Relaxed crystal structures

Ga2O3 (C2/m), no spin, relaxed in r2SCAN+U:
{"group": "C2/m", "cell": {"a": 12.255, "b": 3.039, "c": 5.808, "beta": 103.81}, "sites": [["Ga", "4i", 0.0905, 0, 0.7948], ["Ga", "4i", 0.3413, 0, 0.6855], ["O", "4i", 0.1642, 0, 0.1092], ["O", "4i", 0.4963, 0, 0.2562], ["O", "4i", 0.8267, 0, 0.4365]]}
